Relaxed structures from a DFT study of Ga on Al's site near the interface of amorphous Al2O3 on amorphous InGaZnO4

They can include metastable forms and reference structures, such as a clean host or a free molecule. Learned potentials proposed many of the starting structures, and made any amorphous part.

A periodic cell (Al51Ga21In20O158Zn20, charge -1, net moment 1 μB), relaxed in HSE06:
270
Lattice="11 0 0 0 11 0 0 0 25.6374" pbc="T T T"
O 7.579 9.464 0.199
O 0.269 9.902 0.198
Ga 8.298 3.758 0.295
In 2.575 3.951 0.478
O 5.69 7.186 0.613
Zn 6.93 0.232 0.66
Zn 3.551 0.549 0.674
In 9.409 9.073 1.036
Ga 5.679 5.303 1.059
O 8.971 5.333 1.063
In 3.571 7.52 1.057
O 1.385 7.707 1.097
O 5.828 3.222 1.154
In 10.949 6.13 1.153
O 3.827 5.399 1.258
O 3.051 2.215 1.627
O 9.08 2.686 1.593
Zn 10.989 2.878 1.611
O 3.335 9.803 1.563
O 0.381 0.946 1.703
Zn 1.456 9.643 1.809
O 0.923 4.467 2.166
O 5.795 0.292 2.298
O 8.793 10.573 2.443
O 9.655 7.533 2.505
Ga 5.804 2.111 2.556
O 6.372 5.559 2.837
Zn 8.433 5.805 2.929
Ga 10.36 0.284 3.069
O 4.284 7.697 3.058
Ga 2.839 2.026 3.428
Zn 8.854 2.858 3.508
O 0.403 9.719 3.471
In 4.26 9.875 3.454
O 1.065 6.713 3.677
O 7.165 2.05 3.791
O 4.596 2.666 3.869
Ga 10.744 7.969 3.942
Zn 4.997 4.678 3.98
Ga 1.348 4.872 3.956
O 2.891 0.345 4.1
In 7.373 10.911 4.115
O 9.311 4.552 4.242
Zn 2.879 7.115 4.266
In 6.007 7.328 4.28
O 1.629 3.008 4.351
O 6.023 9.385 4.38
O 10.112 1.458 4.457
O 3.209 5.18 4.554
O 7.894 6.897 4.98
Zn 1.601 10.181 5.026
O 2.968 8.833 5.117
Ga 5.684 2.407 5.502
O 6.17 4.202 5.516
O 8.748 10.072 5.469
Zn 0.12 2.979 5.668
O 10.626 8.119 5.734
O 6.539 0.868 5.913
O 0.856 4.929 5.874
In 8.25 5.003 5.943
O 5.049 6.847 6.118
In 2.781 4.062 6.382
In 9.767 0.548 6.459
In 8.638 8.234 6.544
O 4.119 2.337 6.582
Zn 0.274 6.554 6.727
O 0.826 10.753 6.726
In 3.861 8.308 6.933
O 9.716 2.618 7.013
Zn 2.716 0.953 7.117
O 1.48 2.558 7.185
O 4.138 10.409 7.304
Zn 5.635 5.414 7.381
O 9.385 6.319 7.359
O 1.729 7.709 7.617
In 6.353 10.831 7.661
O 7.419 4.45 7.779
O 7.05 8.831 7.799
Ga 0.818 9.324 7.923
O 3.992 4.512 8.009
O 8.426 0.437 8.118
In 8.079 2.567 8.481
Ga 4.409 2.73 8.548
O 6.073 1.891 8.64
O 10.136 9.076 8.671
In 0.239 3.039 8.812
Zn 8.55 5.529 9
O 4.19 8.341 9.034
O 3.316 1.197 9.126
Ga 3.873 10.242 9.195
O 5.921 6.128 9.283
O 1.968 9.791 9.365
O 10.938 1.137 9.608
O 9.422 3.799 9.622
Zn 2.265 7.618 9.583
In 6.298 8.159 9.639
O 5.675 10.4 9.813
In 9.349 10.905 9.941
O 1.692 3.902 10.004
Zn 1.643 0.53 10.159
O 8.339 7.054 10.241
Ga 9.995 7.913 10.166
O 4.54 3.439 10.371
Ga 4.71 5.3 10.367
O 0.505 6.942 10.409
Zn 6.128 1.259 10.551
O 8.081 1.487 10.587
O 3.225 6.434 10.779
Ga 2.885 3.012 11.168
O 9.743 9.386 11.324
In 1.251 5.347 11.585
O 2.187 1.423 11.742
In 9.195 2.84 11.681
O 3.385 9.358 11.887
O 5.452 5.933 12.037
Zn 7.554 6.261 11.968
Ga 4.228 7.521 12.006
O 5.89 8.489 11.987
O 10.948 3.714 12.176
O 5.273 1.228 12.262
O 8.143 4.507 12.417
Zn 5.015 10.336 12.395
O 2.866 4.246 12.502
O 10.156 1.156 12.851
Ga 0.982 1.297 13.112
Ga 9.78 8.938 13.113
O 8.3 7.743 13.231
Zn 4.365 4.892 13.431
O 0.54 8.292 13.401
Ga 2.285 9.116 13.359
O 3.268 7.339 13.544
Ga 5.951 2.045 13.72
O 0.661 5.558 13.666
O 7.797 2.193 13.846
Ga 6.691 8.433 13.777
Al 0.017 3.972 13.921
O 1.545 10.766 13.956
O 5.89 3.852 14.05
Al 7.786 4.056 14.08
O 6.262 10.183 14.091
O 1.036 2.618 14.368
O 9.489 9.929 14.612
Ga 0.664 6.981 14.724
In 9.312 1.054 14.813
O 9.5 3.855 14.858
O 7.49 5.569 15.058
O 3.096 9.212 15.138
O 5.733 7.597 15.228
Al 3.686 7.5 15.343
O 5.336 1.443 15.4
O 4.151 5.677 15.367
O 10.166 7.244 15.724
Al 1.948 10.431 15.691
Al 6.204 10.922 15.687
Al 5.851 5.642 15.822
O 3.094 3.386 15.881
O 2.042 6.762 15.866
Al 1.408 2.527 16.131
Al 8.592 6.497 16.137
Al 9.801 8.988 16.095
O 7.843 0.284 16.248
Al 2.521 5.033 16.158
O 2.246 0.998 16.334
O 10.543 1.874 16.441
Al 4.612 2.734 16.447
O 0.728 4.263 16.401
O 8.149 8.272 16.377
O 0.454 9.67 16.397
Al 9.861 3.572 16.686
O 5.76 4.078 16.806
O 5.525 9.759 16.806
Al 6.472 8.207 16.939
O 8.086 2.775 17.241
O 8.925 5.109 17.223
O 6.693 6.378 17.349
O 4.019 7.67 17.321
Al 7.299 4.276 17.641
O 2.721 10.152 17.707
Al 7.911 1.13 17.793
O 2.624 5.203 17.923
Al 4.195 9.322 17.865
O 4.301 1.903 17.954
O 1.541 2.531 18.123
Al 0.977 9.57 18.103
Al 2.634 1.037 18.174
Al 2.758 6.886 18.333
O 10.295 3.476 18.535
Al 1.134 4.314 18.508
O 1.382 7.938 18.569
O 10.184 9.076 18.567
O 6.495 0.518 18.663
Al 10.896 1.783 18.711
O 6.715 8.473 18.721
O 9.336 0.796 18.769
O 0.103 5.741 18.847
O 0.86 0.181 18.868
Al 7.2 6.767 19.147
Al 9.462 5.031 19.211
O 7.455 4.725 19.341
O 8.936 6.817 19.323
Al 10.695 7.417 19.263
Al 5.119 1.483 19.491
O 4.552 9.348 19.642
Al 9.49 10.285 19.666
Al 6.382 9.95 19.801
O 3.344 0.857 19.907
O 3.464 6.764 19.959
O 1.835 4.264 20.309
O 5.947 6.375 20.348
O 0.438 1.89 20.495
O 5.984 2.787 20.455
O 7.998 10.15 20.505
Al 0.969 0.177 20.748
Al 4.852 7.756 20.745
Al 6.144 4.61 20.784
O 2.052 9.736 20.849
O 5.58 0.338 20.893
O 9.768 4.702 20.941
Al 2.936 5.464 21.019
O 0.108 7.45 20.988
Al 3.745 10.433 20.966
O 10.435 10.355 21.103
Al 1.301 3.024 21.448
O 6.209 8.77 21.453
O 4.36 4.555 21.608
Al 6.598 1.654 21.817
Al 0.067 5.764 21.802
Al 1.659 8.153 21.763
O 3.625 8.281 21.999
O 1.84 6.281 22.142
Al 7.591 9.612 22.136
O 8.258 2.34 22.24
O 7.179 4.848 22.295
Al 8.865 4.2 22.384
O 2.679 2.451 22.481
O 1.004 0.424 22.556
O 0.453 3.99 22.627
O 3.863 10.938 22.758
Al 4.134 3.359 22.897
Al 10.602 10.22 22.885
O 6.994 0.1 23.003
O 9.052 9.066 22.991
O 5.601 2.391 23.114
O 9.786 5.933 23.075
Al 2.466 0.859 23.306
O 0.75 8.821 23.262
O 5.03 6.451 23.556
Al 4.149 7.918 23.622
Al 6.571 5.757 23.699
Al 5.35 10.838 23.726
Al 9.281 7.45 23.754
Al 8.699 1.726 23.859
O 9.982 0.526 24.169
O 9.31 3.543 24.18
O 7.579 7.156 24.173
O 5.368 9.13 24.229
Al 0.096 3.93 24.315
O 4.051 3.473 24.66
O 2.831 8.045 24.746
O 2.147 0.546 24.964
Al 5.708 2.645 25.009
Al 1.041 8.378 24.997
O 6.684 4.609 25.084
O 5.194 0.814 25.207
O 7.499 1.961 25.162
O 0.991 5.129 25.209
O 10.262 7.652 25.216
Al 6.56 8.217 25.176
O 0.561 2.564 25.313
Al 0.434 0.737 25.48

A periodic cell (Al103Ga41In40O316Zn40), relaxed in HSE06:
540
Lattice="11 11 0 -11 11 0 0 0 25.6374" pbc="T T T"
O -3.423 9.463 0.215
O 7.577 9.462 0.218
O 0.261 9.902 0.223
O 0.262 20.904 0.23
Ga -2.698 3.754 0.305
Ga -2.696 14.751 0.301
In 2.584 3.951 0.487
In 2.585 14.95 0.485
O -5.301 7.195 0.639
O 5.699 7.194 0.64
Zn -4.09 11.226 0.649
Zn 6.909 11.224 0.649
Zn -7.457 11.545 0.666
Zn 3.539 11.545 0.664
In -1.594 9.069 1.045
In -1.595 20.069 1.048
O -2.019 5.327 1.08
In -0.046 6.13 1.146
In -7.423 7.518 1.06
In 3.577 7.519 1.059
O 1.388 7.706 1.107
Ga -5.314 16.309 1.067
O -2.019 16.325 1.076
Ga 5.687 16.31 1.066
In -0.046 17.129 1.147
O 1.389 18.706 1.11
O -5.162 14.222 1.169
O 5.838 14.22 1.17
O 3.834 5.398 1.28
O 3.835 16.398 1.278
O -1.92 2.683 1.613
Zn -0.011 2.882 1.617
O -7.661 9.807 1.577
O 3.338 9.806 1.576
O -7.944 13.209 1.633
O 3.054 13.209 1.632
O -1.918 13.682 1.61
Zn -0.008 13.879 1.613
O 0.387 0.952 1.725
O 0.387 11.948 1.719
Zn -9.539 9.638 1.821
Zn 1.46 9.639 1.815
O 0.92 4.47 2.181
O 0.919 15.468 2.182
O -5.191 11.284 2.316
O 5.81 11.283 2.317
O -1.34 7.529 2.517
O -2.192 10.555 2.481
O 8.808 10.555 2.486
O -1.342 18.527 2.518
Ga -5.185 13.104 2.564
Ga 5.816 13.102 2.564
O -4.621 5.564 2.854
Zn -2.557 5.796 2.935
O -4.621 16.565 2.855
Zn -2.559 16.793 2.93
O -6.707 7.699 3.068
O 4.294 7.7 3.067
Ga -0.628 11.283 3.083
Ga 10.372 11.283 3.087
Ga -8.151 13.017 3.432
Ga 2.85 13.017 3.432
Zn -2.145 2.852 3.521
O 0.414 9.716 3.486
In -6.726 9.875 3.458
In 4.274 9.875 3.457
Zn -2.144 13.854 3.518
O 0.413 20.715 3.489
O 1.072 6.71 3.702
O 1.071 17.709 3.702
O -3.831 13.043 3.811
O 7.167 13.042 3.815
Ga -0.248 7.968 3.946
O -6.394 13.66 3.877
O 4.606 13.659 3.877
Ga -0.25 18.966 3.948
Ga 1.357 4.867 3.964
Zn -5.998 15.669 3.981
Zn 5.003 15.668 3.98
Ga 1.357 15.866 3.963
In -3.616 10.903 4.129
In 7.385 10.901 4.134
O -8.093 11.341 4.12
O 2.907 11.342 4.12
O -1.699 4.545 4.264
Zn 2.889 7.111 4.266
In -4.986 7.326 4.283
In 6.014 7.327 4.286
O -1.701 15.547 4.262
Zn 2.888 18.11 4.266
O 1.645 3.001 4.363
O -4.97 9.382 4.398
O 6.028 9.384 4.402
O 1.648 14.001 4.364
O -0.882 1.448 4.485
O -0.881 12.449 4.481
O 3.216 5.174 4.562
O 3.217 16.174 4.561
O -3.108 6.9 5.005
Zn -9.386 10.173 5.032
Zn 1.614 10.174 5.031
O -3.11 17.903 5.012
O -8.025 8.823 5.127
O 2.975 8.825 5.126
O -2.251 10.071 5.504
O 8.748 10.07 5.51
Ga -5.3 13.398 5.505
Ga 5.703 13.398 5.506
O -4.827 15.199 5.527
O 6.174 15.199 5.527
Zn 0.13 2.956 5.673
O -0.376 8.109 5.739
Zn 0.132 13.957 5.674
O -0.375 19.108 5.74
O 0.859 4.91 5.883
O -4.435 11.867 5.933
O 6.571 11.869 5.94
O 0.86 15.909 5.882
In -2.758 5.007 5.955
In -2.759 16.007 5.954
O -5.944 6.837 6.12
O 5.054 6.838 6.122
In 2.789 4.034 6.372
In 2.791 15.034 6.371
In -1.227 11.539 6.487
In 9.772 11.537 6.494
In -2.348 8.229 6.567
O -6.865 13.32 6.584
O 4.138 13.32 6.584
In -2.347 19.228 6.574
Zn 0.28 6.543 6.719
O -10.175 10.735 6.725
O 0.824 10.736 6.724
Zn 0.28 17.54 6.718
In -7.13 8.295 6.934
In 3.869 8.298 6.934
O -1.267 2.598 7.038
O -1.268 13.6 7.034
Zn -8.26 11.939 7.116
Zn 2.742 11.94 7.117
O 1.492 2.535 7.187
O 1.494 13.537 7.189
O -6.847 10.392 7.296
O 4.154 10.393 7.299
Zn -5.367 5.398 7.386
O -1.61 6.309 7.365
Zn -5.369 16.399 7.388
O -1.608 17.307 7.367
O 1.731 7.699 7.612
O 1.732 18.695 7.613
In -4.628 10.819 7.669
In 6.373 10.82 7.675
O -3.567 4.436 7.788
O -3.94 8.815 7.807
O 7.058 8.815 7.812
O -3.569 15.437 7.787
Ga 0.821 9.312 7.924
Ga 0.821 20.309 7.922
O 3.987 4.495 8
O 3.989 15.495 8
O -2.561 11.425 8.146
O 8.44 11.422 8.156
In -2.91 13.561 8.51
In 8.091 13.561 8.512
Ga -6.584 13.72 8.556
Ga 4.416 13.721 8.558
O -0.863 9.066 8.659
O -4.915 12.891 8.651
O 6.085 12.893 8.656
O -0.864 20.059 8.652
In 0.246 3.019 8.814
In 0.247 14.023 8.814
Zn -2.437 5.516 9.014
O -6.798 8.328 9.027
O 4.198 8.328 9.028
Zn -2.439 16.513 9.013
O -7.662 12.168 9.115
O 3.338 12.171 9.115
Ga -7.11 10.222 9.189
Ga 3.888 10.223 9.192
O -5.084 6.115 9.277
O 5.912 6.112 9.282
O -9.02 9.769 9.351
O 1.979 9.774 9.353
O -0.029 1.093 9.551
O -1.556 3.795 9.635
Zn 2.254 7.597 9.581
In -4.7 8.141 9.644
In 6.294 8.138 9.647
O -0.031 12.099 9.553
O -1.557 14.794 9.634
Zn 2.255 18.595 9.58
O -5.296 10.383 9.784
O 5.701 10.385 9.79
O 1.669 3.897 10.016
In -1.632 10.927 9.979
In 9.37 10.929 9.993
O 1.663 14.906 10.02
Zn -9.328 11.511 10.145
Zn 1.671 11.518 10.144
O -2.672 7.059 10.228
Ga -1.013 7.914 10.161
O -2.672 18.057 10.227
Ga -1.013 18.908 10.151
Ga 4.698 5.295 10.377
O 0.484 6.924 10.389
O -6.483 14.437 10.37
O 4.515 14.442 10.372
Ga 4.703 16.299 10.373
O 0.486 17.928 10.403
Zn -4.859 12.239 10.554
Zn 6.141 12.243 10.557
O -2.907 12.505 10.587
O 8.093 12.506 10.593
O 3.217 6.431 10.772
O 3.221 17.433 10.77
Ga 2.869 3.02 11.188
Ga 2.866 14.031 11.188
O -1.28 9.383 11.313
O -1.254 20.374 11.313
In 1.197 5.326 11.6
In 1.19 16.329 11.614
In -1.805 2.848 11.741
O -8.817 12.415 11.721
O 2.181 12.426 11.718
In -1.803 13.84 11.74
O -7.617 9.364 11.866
O 3.391 9.362 11.863
O -5.555 5.936 12.033
O 5.442 5.932 12.036
Zn -3.451 6.279 11.98
Ga -6.774 7.523 11.99
Ga 4.223 7.517 11.997
O -5.107 8.488 11.962
O 5.895 8.482 11.958
Zn -3.455 17.269 11.974
O -5.737 12.215 12.242
O 5.263 12.221 12.245
O -0.048 3.685 12.262
O -0.056 14.696 12.267
O -2.878 4.524 12.405
Zn -6.006 10.331 12.422
Zn 4.999 10.334 12.416
O -2.881 15.515 12.402
O 2.85 4.26 12.511
O 2.842 15.266 12.517
O -0.867 1.09 12.799
O -0.862 12.088 12.804
Ga 0.955 1.268 13.071
Ga -1.224 8.966 13.12
Ga 0.959 12.276 13.073
Ga -1.205 19.935 13.111
O -2.704 7.765 13.223
O -2.7 18.753 13.215
Ga 2.291 9.119 13.345
Zn 4.358 4.891 13.443
O 0.534 8.316 13.377
Ga -8.713 9.11 13.35
Zn 4.353 15.905 13.441
O 0.544 19.275 13.439
O 3.265 7.356 13.535
O 3.269 18.352 13.525
O 0.61 5.596 13.634
Ga -5.055 13.034 13.7
Ga 5.942 13.047 13.7
O 0.6 16.612 13.66
Ga -4.315 8.436 13.778
Ga 6.691 8.434 13.765
O -3.205 13.181 13.784
O 7.791 13.191 13.786
O -9.463 10.749 13.932
O 1.562 10.764 13.931
Al 0.068 3.989 14.049
O -5.117 14.836 14.03
O 5.879 14.85 14.037
Al -3.233 4.065 14.069
O -4.755 10.184 14.086
O 6.248 10.182 14.077
Al 0.061 14.997 14.052
Al -3.237 15.054 14.065
O 1.026 2.538 14.347
O 1.021 13.546 14.35
O -1.511 9.945 14.627
O 9.487 9.936 14.598
Ga 0.653 7.007 14.705
Al 0.653 17.98 14.669
O -1.543 3.813 14.849
In -1.687 12.072 14.802
In 9.309 12.068 14.794
O -1.548 14.811 14.851
O -3.52 5.583 15.048
O -3.517 16.574 15.044
O -7.893 9.225 15.125
O 3.115 9.227 15.125
O -5.269 7.603 15.225
O 5.749 7.603 15.224
Al -7.346 7.504 15.335
Al 3.677 7.509 15.341
O 4.146 5.69 15.354
O -5.672 12.448 15.382
O 5.325 12.451 15.381
O 4.133 16.694 15.361
O -0.797 18.234 15.618
O -0.836 7.263 15.72
Al -9.053 10.434 15.674
Al 1.961 10.444 15.67
Al -4.809 10.929 15.685
Al 6.191 10.93 15.675
Al -5.162 5.67 15.82
O 2.033 6.777 15.841
Al -5.154 16.672 15.827
O 1.983 17.774 15.762
O 3.092 3.395 15.855
O 3.084 14.407 15.858
Al 1.417 2.525 16.096
O 0.691 4.271 16.127
Al 2.483 5.035 16.119
Al -2.41 6.513 16.122
Al -1.191 9.003 16.118
Al 1.417 13.531 16.1
O 0.679 15.27 16.136
Al 2.461 16.052 16.107
Al -2.361 17.491 16.073
Al -1.169 19.971 16.055
O -3.172 11.32 16.233
O 7.829 11.311 16.222
O -8.753 11.997 16.325
O 2.256 12.006 16.327
O 8.191 8.248 16.372
O -2.852 8.287 16.372
O 0.475 9.678 16.378
Al -6.387 13.752 16.428
Al 4.605 13.758 16.426
O 0.461 20.663 16.388
O -0.462 1.875 16.459
O -0.459 12.877 16.468
Al -1.161 3.576 16.666
Al -1.158 14.58 16.672
O -5.481 9.761 16.806
O 5.541 9.752 16.799
O -5.238 15.093 16.787
O 5.756 15.097 16.79
Al -4.522 8.219 16.938
Al 6.511 8.212 16.935
O -2.073 5.128 17.211
O 8.084 13.794 17.247
O -2.06 16.141 17.207
O -4.314 6.391 17.349
O -7.022 7.665 17.308
O 3.998 7.666 17.31
O -2.91 13.808 17.251
O -4.326 17.383 17.36
Al -3.708 4.3 17.632
Al -3.703 15.319 17.629
O -8.28 10.16 17.705
O 2.738 10.165 17.703
Al 7.905 12.142 17.779
Al -3.097 12.156 17.785
O 2.549 5.2 17.889
Al -6.816 9.316 17.858
Al 4.202 9.316 17.853
O -6.699 12.924 17.939
O 4.306 12.932 17.94
O 2.533 16.217 17.876
O 1.542 2.575 18.075
Al 0.994 9.587 18.083
O 1.545 13.579 18.078
Al 0.979 20.58 18.099
Al -8.365 12.052 18.156
Al 2.643 12.058 18.156
Al 2.737 6.881 18.32
Al 2.74 17.881 18.343
O -0.675 3.51 18.503
O -0.82 9.097 18.533
O -0.674 14.513 18.509
Al 1.153 4.306 18.63
O 1.377 7.953 18.565
Al -0.107 12.792 18.648
Al 1.151 15.311 18.631
O 1.379 18.947 18.576
O -0.804 20.091 18.585
Al -0.109 1.79 18.651
O -4.292 8.483 18.721
O 6.732 8.488 18.717
O -4.508 11.536 18.656
O 6.492 11.53 18.654
O -10.132 11.205 18.843
O 0.871 11.204 18.838
O -1.669 11.814 18.757
O 9.33 11.808 18.756
O 0.119 5.749 18.881
O 0.119 16.75 18.9
Al -3.799 6.779 19.147
Al -3.794 17.779 19.149
Al -1.539 5.05 19.2
Al -1.538 16.049 19.217
O -3.541 4.745 19.334
O -2.059 6.837 19.307
Al -0.303 7.438 19.259
O -3.534 15.743 19.337
O -2.058 17.831 19.334
Al -0.304 18.437 19.287
Al -5.881 12.507 19.479
Al 5.125 12.507 19.479
O -6.457 9.355 19.639
O 4.553 9.353 19.636
Al -1.516 10.3 19.647
Al 9.484 10.304 19.663
Al -4.624 9.966 19.794
Al 6.382 9.963 19.796
O 3.458 6.75 19.942
O -7.66 11.885 19.894
O 3.345 11.887 19.892
O 3.47 17.743 19.952
O 1.865 4.251 20.347
O 1.875 15.251 20.345
O -5.045 6.388 20.358
O 5.949 6.387 20.35
O 0.447 1.917 20.454
O -3.004 10.159 20.496
O 7.994 10.168 20.508
O 0.452 12.914 20.454
O -5.018 13.806 20.457
O 5.99 13.803 20.459
Al -6.15 7.768 20.74
Al 4.845 7.766 20.734
Al -10.033 11.203 20.728
Al 0.97 11.198 20.721
Al -4.85 15.626 20.789
Al 6.155 15.624 20.793
O -1.236 4.717 20.933
O -8.944 9.76 20.857
O 2.065 9.76 20.851
Al 3.754 10.47 20.946
O -5.428 11.356 20.885
O 5.574 11.355 20.885
O -1.23 15.707 20.947
Al 2.946 5.481 21.046
O 0.103 7.479 20.988
Al -7.253 10.466 20.95
O 0.104 18.474 21.013
O -0.558 10.366 21.079
Al 2.952 16.477 21.057
O -0.563 21.38 21.096
Al 1.294 3.007 21.475
O -4.802 8.79 21.455
O 6.2 8.783 21.454
Al 1.302 14.005 21.471
O 4.369 4.576 21.635
O 4.375 15.57 21.64
Al 0.053 5.786 21.794
Al 1.659 8.171 21.762
Al -4.404 12.668 21.815
Al 6.602 12.664 21.817
Al 0.061 16.778 21.81
Al 1.659 19.173 21.774
O 3.614 8.246 22
O -7.385 8.255 22.002
O 1.819 6.285 22.143
Al -3.409 9.622 22.127
Al 7.59 9.617 22.134
O -2.742 13.348 22.246
O 8.265 13.347 22.25
O 1.83 17.286 22.152
O -3.811 4.853 22.306
O -3.817 15.856 22.304
Al -2.122 4.204 22.387
Al -2.132 15.201 22.39
O -10.006 11.471 22.54
O 0.992 11.462 22.534
O -8.318 13.463 22.506
O 2.687 13.452 22.5
O 0.42 3.977 22.63
O 0.446 14.982 22.634
O -7.14 10.941 22.754
O 3.861 10.934 22.752
Al -0.397 10.236 22.866
Al -6.86 14.369 22.911
Al 4.143 14.359 22.911
Al -0.397 21.242 22.877
O -1.946 9.076 22.982
O 9.055 9.075 22.989
O -4.006 11.109 23.001
O 6.992 11.105 23.003
O -1.216 5.943 23.075
O -5.396 13.395 23.124
O 5.608 13.389 23.125
O -1.212 16.936 23.087
O 0.757 8.849 23.265
Al 2.46 11.849 23.301
Al -8.538 11.858 23.306
O 0.76 19.857 23.275
O -5.962 6.46 23.599
O 5.035 6.455 23.604
Al -6.851 7.922 23.627
Al 4.148 7.919 23.626
Al -4.42 5.759 23.71
Al -5.65 10.842 23.719
Al 5.349 10.84 23.72
Al -4.421 16.76 23.711
Al -1.719 7.462 23.752
Al -1.717 18.46 23.756
Al -2.306 12.721 23.861
Al 8.699 12.728 23.867
O -1.691 3.546 24.203
O -3.415 7.162 24.185
O -5.634 9.137 24.236
O 5.366 9.134 24.236
O -1.015 11.526 24.172
O 9.987 11.53 24.181
O -1.689 14.541 24.194
O -3.415 18.161 24.185
Al 0.097 3.922 24.324
Al 0.098 14.922 24.322
O -6.939 14.478 24.677
O 4.061 14.473 24.676
O 2.831 8.053 24.756
O 2.832 19.053 24.758
Al 1.041 8.39 25
O -8.863 11.53 24.963
O 2.135 11.527 24.958
Al -5.287 13.648 25.017
Al 5.713 13.644 25.019
Al 1.042 19.393 25.006
O -4.308 4.615 25.104
O -4.307 15.613 25.102
O 0.999 5.12 25.216
O -0.734 7.657 25.218
Al -4.444 8.218 25.18
Al 6.556 8.217 25.181
O -5.808 11.813 25.211
O 5.191 11.81 25.213
O -3.5 12.958 25.173
O 7.5 12.957 25.175
O 0.999 16.118 25.219
O -0.733 18.658 25.222
O 0.567 2.561 25.33
O 0.564 13.558 25.325
Al 0.429 0.736 25.493
Al 0.427 11.733 25.486
